Relaxed structures: Fm-3m Ir(110) on Pbcn CaNb2O6(100)

6 cells of Ir(110) on 2 of CaNb2O6(100), with [1-10] along [001]; the film is strained by −0.2% and −3.9% in the plane and +1.2% along its normal. The learned potential PET-MAD placed the film on the substrate, for up to three pairs of terminations. DFT then relaxed up to 6 Å on each side of the interface, with the rest of the substrate held and the rest of the film rigid, and the same atoms of each slab alone.

The interface (Ca12Ir54Nb24O72), relaxed in r2SCAN+rVV10:
162
Lattice="5.2063 0 0 0 11.4731 0 0 0 48" pbc="T T F"
Ca 3.979 4.185 6.974
Ca 3.979 9.922 6.974
O 3.167 2.338 7.76
O 3.167 8.075 7.76
O 0.584 3.453 7.897
O 0.584 9.189 7.897
O 5.064 0.3 7.965
O 5.064 6.037 7.965
O 2.55 5.35 8.062
O 2.55 11.087 8.062
Nb 3.648 1.117 8.952
Nb 3.648 6.853 8.952
Nb 1.05 4.713 9.064
Nb 1.05 10.45 9.064
O 1.937 0.835 10.146
O 1.937 6.572 10.146
O 4.553 4.96 10.196
O 4.553 10.697 10.196
O 4.552 2.091 10.373
O 1.954 3.67 10.419
O 4.552 7.827 10.373
O 1.954 9.406 10.419
Nb 1.037 1.801 11.563
Nb 3.646 3.944 11.566
Nb 1.037 7.537 11.563
Nb 3.646 9.68 11.566
O 2.544 2.479 12.554
O 5.147 3.258 12.554
O 2.544 8.215 12.554
O 5.147 8.994 12.554
O 0.49 0.541 12.706
O 3.093 5.195 12.706
O 0.49 6.278 12.706
O 3.093 10.932 12.706
Ca 3.905 1.287 14.035
Ca 1.302 4.449 14.035
Ca 3.905 7.024 14.035
Ca 1.302 10.186 14.035
O 2.113 0.541 15.364
O 4.716 5.195 15.364
O 2.113 6.278 15.364
O 4.716 10.932 15.364
O 0.059 2.479 15.516
O 2.663 3.258 15.516
O 0.059 8.215 15.516
O 2.663 8.994 15.516
Nb 1.562 1.794 16.508
Nb 4.165 3.942 16.508
Nb 1.562 7.531 16.508
Nb 4.165 9.679 16.508
O 3.25 2.077 17.672
O 0.647 3.659 17.672
O 3.25 7.814 17.672
O 0.647 9.396 17.672
O 0.647 0.791 17.889
O 3.25 4.945 17.889
O 0.647 6.528 17.889
O 3.25 10.682 17.889
Nb 4.165 1.074 19.053
Nb 1.562 4.662 19.053
Nb 4.165 6.811 19.053
Nb 1.562 10.399 19.053
O 2.663 0.39 20.045
O 0.059 5.347 20.045
O 2.663 6.126 20.045
O 0.059 11.084 20.045
O 4.716 2.327 20.197
O 2.113 3.41 20.197
O 4.716 8.063 20.197
O 2.113 9.146 20.197
Ca 1.302 1.581 21.526
Ca 3.905 4.156 21.526
Ca 1.302 7.317 21.526
Ca 3.905 9.892 21.526
O 3.093 2.327 22.855
O 0.49 3.41 22.855
O 3.093 8.063 22.855
O 0.49 9.146 22.855
O 5.147 0.39 23.007
O 2.544 5.347 23.007
O 5.147 6.126 23.007
O 2.544 11.084 23.007
Nb 3.638 1.053 23.979
Nb 1.016 4.697 23.96
Nb 3.617 6.786 24.011
Nb 1.054 10.361 24.042
O 4.503 4.973 24.999
O 1.92 6.44 25.181
O 1.968 0.729 25.283
O 4.578 2.046 25.342
O 1.973 3.584 25.268
O 4.66 10.616 25.289
O 2.062 9.447 25.413
O 4.565 7.689 25.46
Nb 1.093 2.037 26.432
Nb 3.675 3.983 26.45
Nb 3.768 9.347 26.544
Nb 1.115 7.28 26.791
O 0.169 3.676 27.129
O 2.717 2.537 27.435
O 2.718 7.908 27.432
O 0.221 8.889 27.448
O 3.132 5.256 27.557
Ca 1.21 10.772 28.006
O 0.516 1.364 28.068
O 3.401 10.362 28.065
O 0.574 6.234 28.169
Ca 1.573 4.151 28.663
Ir 0.504 1.988 30.222
Ir 3.177 9.747 30.231
Ir 3.131 2.064 30.332
Ir 0.512 6.058 30.304
Ir 3.151 6.001 30.355
Ir 0.538 9.702 30.43
Ir 4.449 4.014 31.471
Ir 4.436 0.149 31.599
Ir 1.839 0.169 31.551
Ir 1.842 4.016 31.569
Ir 1.851 7.862 31.609
Ir 4.435 7.874 31.652
Ir 0.533 2.09 32.876
Ir 3.14 2.12 32.939
Ir 0.535 5.922 32.916
Ir 3.14 5.896 32.947
Ir 3.135 9.767 32.938
Ir 0.537 9.754 33.053
Ir 1.839 0.21 34.339
Ir 4.44 0.211 34.348
Ir 1.833 4.011 34.35
Ir 4.447 4.009 34.326
Ir 1.841 7.825 34.346
Ir 4.439 7.824 34.355
Ir 0.536 2.103 35.71
Ir 3.139 2.103 35.71
Ir 0.536 5.928 35.71
Ir 3.139 5.928 35.71
Ir 0.536 9.752 35.71
Ir 3.139 9.752 35.71
Ir 1.839 0.191 37.042
Ir 4.442 0.191 37.042
Ir 1.839 4.015 37.042
Ir 4.442 4.015 37.042
Ir 1.839 7.84 37.042
Ir 4.442 7.84 37.042
Ir 0.537 2.103 38.43
Ir 3.14 2.103 38.43
Ir 0.537 5.927 38.43
Ir 3.14 5.927 38.43
Ir 0.537 9.752 38.43
Ir 3.14 9.752 38.43
Ir 1.842 0.19 39.833
Ir 4.445 0.19 39.833
Ir 1.842 4.015 39.833
Ir 4.445 4.015 39.833
Ir 1.842 7.839 39.833
Ir 4.445 7.839 39.833
Ir 0.542 2.102 41.067
Ir 3.145 2.102 41.067
Ir 0.542 5.926 41.067
Ir 3.145 5.926 41.067
Ir 0.542 9.75 41.067
Ir 3.145 9.75 41.067

The strained slab of Fm-3m Ir(110) alone (Ir54), relaxed in r2SCAN+rVV10:
54
Lattice="5.2063 0 0 0 11.4731 0 0 0 24" pbc="T T F"
Ir 0.52 2.103 6.639
Ir 3.123 2.103 6.639
Ir 0.52 5.927 6.639
Ir 3.123 5.927 6.639
Ir 0.52 9.752 6.639
Ir 3.123 9.752 6.639
Ir 1.822 0.191 7.865
Ir 4.425 0.191 7.865
Ir 1.822 4.015 7.865
Ir 4.425 4.015 7.865
Ir 1.822 7.839 7.865
Ir 4.425 7.839 7.865
Ir 0.52 2.103 9.284
Ir 3.123 2.103 9.284
Ir 0.52 5.927 9.284
Ir 3.123 5.927 9.284
Ir 0.52 9.752 9.284
Ir 3.123 9.752 9.284
Ir 1.82 0.191 10.646
Ir 4.423 0.191 10.646
Ir 1.82 4.015 10.646
Ir 4.423 4.015 10.646
Ir 1.82 7.84 10.646
Ir 4.423 7.84 10.646
Ir 0.518 2.103 12.009
Ir 3.121 2.103 12.009
Ir 0.518 5.928 12.009
Ir 3.121 5.928 12.009
Ir 0.518 9.752 12.009
Ir 3.121 9.752 12.009
Ir 1.821 0.191 13.341
Ir 4.424 0.191 13.341
Ir 1.821 4.015 13.341
Ir 4.424 4.015 13.341
Ir 1.821 7.839 13.341
Ir 4.424 7.839 13.341
Ir 0.519 2.103 14.728
Ir 3.122 2.103 14.728
Ir 0.519 5.927 14.728
Ir 3.122 5.927 14.728
Ir 0.519 9.751 14.728
Ir 3.122 9.751 14.728
Ir 1.823 0.19 16.132
Ir 4.427 0.19 16.132
Ir 1.823 4.015 16.132
Ir 4.427 4.015 16.132
Ir 1.823 7.839 16.132
Ir 4.427 7.839 16.132
Ir 0.524 2.102 17.366
Ir 3.127 2.102 17.366
Ir 0.524 5.926 17.366
Ir 3.127 5.926 17.366
Ir 0.524 9.75 17.366
Ir 3.127 9.75 17.366
